Relaxed structures: F-43m ZnTe(110) on Pnma SrZnO2(001)

3 cells of ZnTe(110) on 4 of SrZnO2(001), with [001] along [100]; the film is strained by +3.3% and −4.8% in the plane and +1.5% along its normal. The learned potential PET-MAD placed the film on the substrate, for up to three pairs of terminations. DFT then relaxed up to 6 Å on each side of the interface, with the rest of the substrate held and the rest of the film rigid, and the same atoms of each slab alone.

The interface (64 O, 32 Sr, 27 Te and 59 Zn atoms), relaxed in r2SCAN+rVV10:
182
Lattice="0 5.7911 0 -13.3317 0 0 0 0 56" pbc="T T F"
O -10.831 4.408 7.609
O -7.499 4.408 7.609
O -4.165 4.408 7.609
O -0.833 4.408 7.609
Zn -12.498 3.937 8.307
Zn -9.165 3.937 8.307
Zn -5.832 3.937 8.307
Zn -2.499 3.937 8.307
Sr -10.832 0.884 8.562
Sr -7.499 0.884 8.562
Sr -4.166 0.884 8.562
Sr -0.833 0.884 8.562
O -12.499 2.442 9.608
O -9.166 2.442 9.608
O -5.834 2.442 9.608
O -2.501 2.442 9.608
O -12.5 5.423 9.932
O -9.167 5.423 9.932
O -5.834 5.423 9.932
O -2.501 5.423 9.932
Sr -10.832 3.903 11.046
Sr -7.499 3.903 11.046
Sr -4.166 3.903 11.046
Sr -0.833 3.903 11.046
Zn -12.497 1.105 11.169
Zn -9.165 1.105 11.169
Zn -5.832 1.105 11.169
Zn -2.499 1.105 11.169
O -10.831 1.493 12.146
O -7.498 1.493 12.146
O -4.165 1.493 12.146
O -0.832 1.493 12.146
O -12.498 4.286 13.033
O -9.165 4.286 13.033
O -5.833 4.286 13.033
O -2.5 4.286 13.033
Zn -10.832 4.606 14.05
Zn -7.499 4.606 14.05
Zn -4.166 4.606 14.05
Zn -0.833 4.606 14.05
Sr -12.498 1.783 14.064
Sr -9.165 1.783 14.064
Sr -5.833 1.783 14.064
Sr -2.5 1.783 14.064
O -10.832 0.29 15.319
O -7.499 0.29 15.319
O -4.166 0.29 15.319
O -0.833 0.29 15.319
O -10.832 3.185 15.492
O -7.499 3.185 15.492
O -4.166 3.185 15.492
O -0.833 3.185 15.492
Sr -12.498 4.679 16.747
Sr -9.165 4.679 16.747
Sr -5.833 4.679 16.747
Sr -2.5 4.679 16.747
Zn -10.832 1.711 16.762
Zn -7.499 1.711 16.762
Zn -4.166 1.711 16.762
Zn -0.833 1.711 16.762
O -12.498 1.391 17.779
O -9.165 1.391 17.779
O -5.833 1.391 17.779
O -2.5 1.391 17.779
O -10.832 4.4 18.692
O -7.499 4.4 18.692
O -4.166 4.4 18.692
O -0.833 4.4 18.692
Sr -10.832 1.112 19.723
Sr -7.499 1.112 19.723
Sr -4.166 1.112 19.723
Sr -0.833 1.112 19.723
Zn -12.498 4.08 19.709
Zn -9.165 4.08 19.709
Zn -5.833 4.08 19.709
Zn -2.5 4.08 19.709
O -12.498 2.606 20.978
O -9.165 2.606 20.978
O -5.833 2.606 20.978
O -2.5 2.606 20.978
O -12.498 5.501 21.151
O -9.165 5.501 21.151
O -5.833 5.501 21.151
O -2.5 5.501 21.151
Zn -12.498 1.185 22.42
Zn -9.165 1.185 22.42
Zn -5.833 1.185 22.42
Zn -2.5 1.185 22.42
Sr -10.832 4.008 22.406
Sr -7.499 4.008 22.406
Sr -4.166 4.008 22.406
Sr -0.833 4.008 22.406
O -10.832 1.505 23.438
O -7.499 1.505 23.438
O -4.166 1.505 23.438
O -0.833 1.505 23.438
O -12.448 4.296 24.326
O -5.884 4.297 24.326
O -2.5 4.302 24.318
O -9.166 4.296 24.394
Sr -2.5 1.854 25.346
Zn -4.205 4.678 25.259
Zn -0.795 4.677 25.26
Sr -12.467 1.871 25.38
Sr -5.865 1.873 25.38
Zn -10.817 4.682 25.4
Zn -7.516 4.682 25.4
Sr -9.167 1.865 25.474
O -4.228 0.365 26.474
O -0.773 0.364 26.475
O -10.836 0.364 26.687
O -7.496 0.364 26.686
O -4.206 3.293 26.759
O -0.796 3.292 26.76
O -10.837 3.294 26.912
O -7.496 3.294 26.911
Sr -2.501 4.806 27.789
Zn -4.094 1.795 27.997
Zn -0.908 1.794 27.998
Sr -12.558 4.838 27.978
Sr -5.775 4.84 27.976
Sr -9.166 4.806 28.141
Zn -10.911 1.815 28.224
Zn -7.421 1.816 28.223
O -2.501 1.16 28.711
O -12.645 1.38 29
O -9.165 1.422 29.017
O -5.686 1.38 29
Zn -13.31 2.177 30.708
Zn -5.017 2.177 30.707
Te -2.496 3.473 30.73
Zn -9.164 2.211 30.815
Te -11.249 3.872 30.808
Te -7.077 3.872 30.808
Zn -2.496 5.078 32.77
Te -4.72 0.776 32.892
Te -0.273 0.775 32.894
Te -9.162 0.838 33.011
Zn -11.37 5.214 33.06
Zn -6.954 5.214 33.059
Zn -4.672 2.257 35.086
Zn -0.32 2.257 35.086
Te -2.496 3.741 35.08
Zn -9.162 2.324 35.16
Te -11.409 3.678 35.153
Te -6.914 3.678 35.153
Te -9.161 0.815 37.296
Te -4.718 0.815 37.296
Te -0.274 0.815 37.296
Zn -11.383 5.176 37.296
Zn -6.94 5.176 37.296
Zn -2.496 5.176 37.296
Zn -9.162 2.28 39.478
Zn -4.718 2.28 39.478
Zn -0.274 2.28 39.478
Te -11.383 3.711 39.478
Te -6.939 3.711 39.478
Te -2.496 3.711 39.478
Te -9.161 0.815 41.661
Te -4.718 0.815 41.661
Te -0.274 0.815 41.661
Zn -11.383 5.176 41.661
Zn -6.94 5.176 41.661
Zn -2.496 5.176 41.661
Zn -9.161 2.292 43.812
Zn -4.717 2.292 43.812
Zn -0.273 2.292 43.812
Te -11.383 3.729 43.861
Te -6.939 3.729 43.861
Te -2.495 3.729 43.861
Te -9.164 0.814 45.989
Te -4.72 0.814 45.989
Te -0.276 0.814 45.989
Zn -11.385 5.159 46.1
Zn -6.941 5.159 46.1
Zn -2.497 5.159 46.1
Zn -9.165 2.749 47.7
Zn -4.721 2.749 47.7
Zn -0.277 2.749 47.7
Te -11.385 3.901 48.407
Te -6.941 3.901 48.407
Te -2.497 3.901 48.407

The strained slab of F-43m ZnTe(110) alone (27 Te and 27 Zn atoms), relaxed in r2SCAN+rVV10:
54
Lattice="0 5.7911 0 -13.3317 0 0 0 0 32" pbc="T T F"
Te -11.388 3.903 7.068
Te -6.944 3.9 7.073
Te -2.5 3.901 7.07
Zn -9.168 2.757 7.781
Zn -4.724 2.756 7.78
Zn -0.28 2.757 7.781
Zn -11.382 5.165 9.376
Zn -6.938 5.166 9.379
Zn -2.495 5.165 9.377
Te -9.161 0.822 9.493
Te -4.718 0.824 9.493
Te -0.274 0.822 9.493
Te -11.382 3.737 11.619
Te -6.939 3.737 11.62
Te -2.495 3.736 11.619
Zn -9.16 2.302 11.668
Zn -4.717 2.303 11.668
Zn -0.271 2.303 11.667
Te -9.16 0.822 13.82
Te -4.716 0.822 13.82
Te -0.272 0.822 13.82
Zn -11.382 5.182 13.82
Zn -6.938 5.182 13.82
Zn -2.494 5.182 13.82
Zn -9.16 2.287 16.003
Zn -4.716 2.287 16.003
Zn -0.272 2.287 16.003
Te -11.382 3.717 16.003
Te -6.938 3.717 16.003
Te -2.494 3.717 16.003
Te -9.16 0.822 18.186
Te -4.716 0.822 18.186
Te -0.272 0.822 18.186
Zn -11.382 5.182 18.186
Zn -6.938 5.182 18.186
Zn -2.494 5.182 18.186
Zn -9.159 2.299 20.337
Zn -4.715 2.299 20.337
Zn -0.271 2.299 20.337
Te -11.381 3.736 20.386
Te -6.937 3.736 20.386
Te -2.493 3.736 20.386
Te -9.162 0.821 22.514
Te -4.718 0.821 22.514
Te -0.274 0.821 22.514
Zn -11.383 5.165 22.625
Zn -6.939 5.165 22.625
Zn -2.496 5.165 22.625
Zn -9.163 2.755 24.225
Zn -4.719 2.755 24.225
Zn -0.275 2.755 24.225
Te -11.383 3.908 24.932
Te -6.939 3.908 24.932
Te -2.495 3.908 24.932
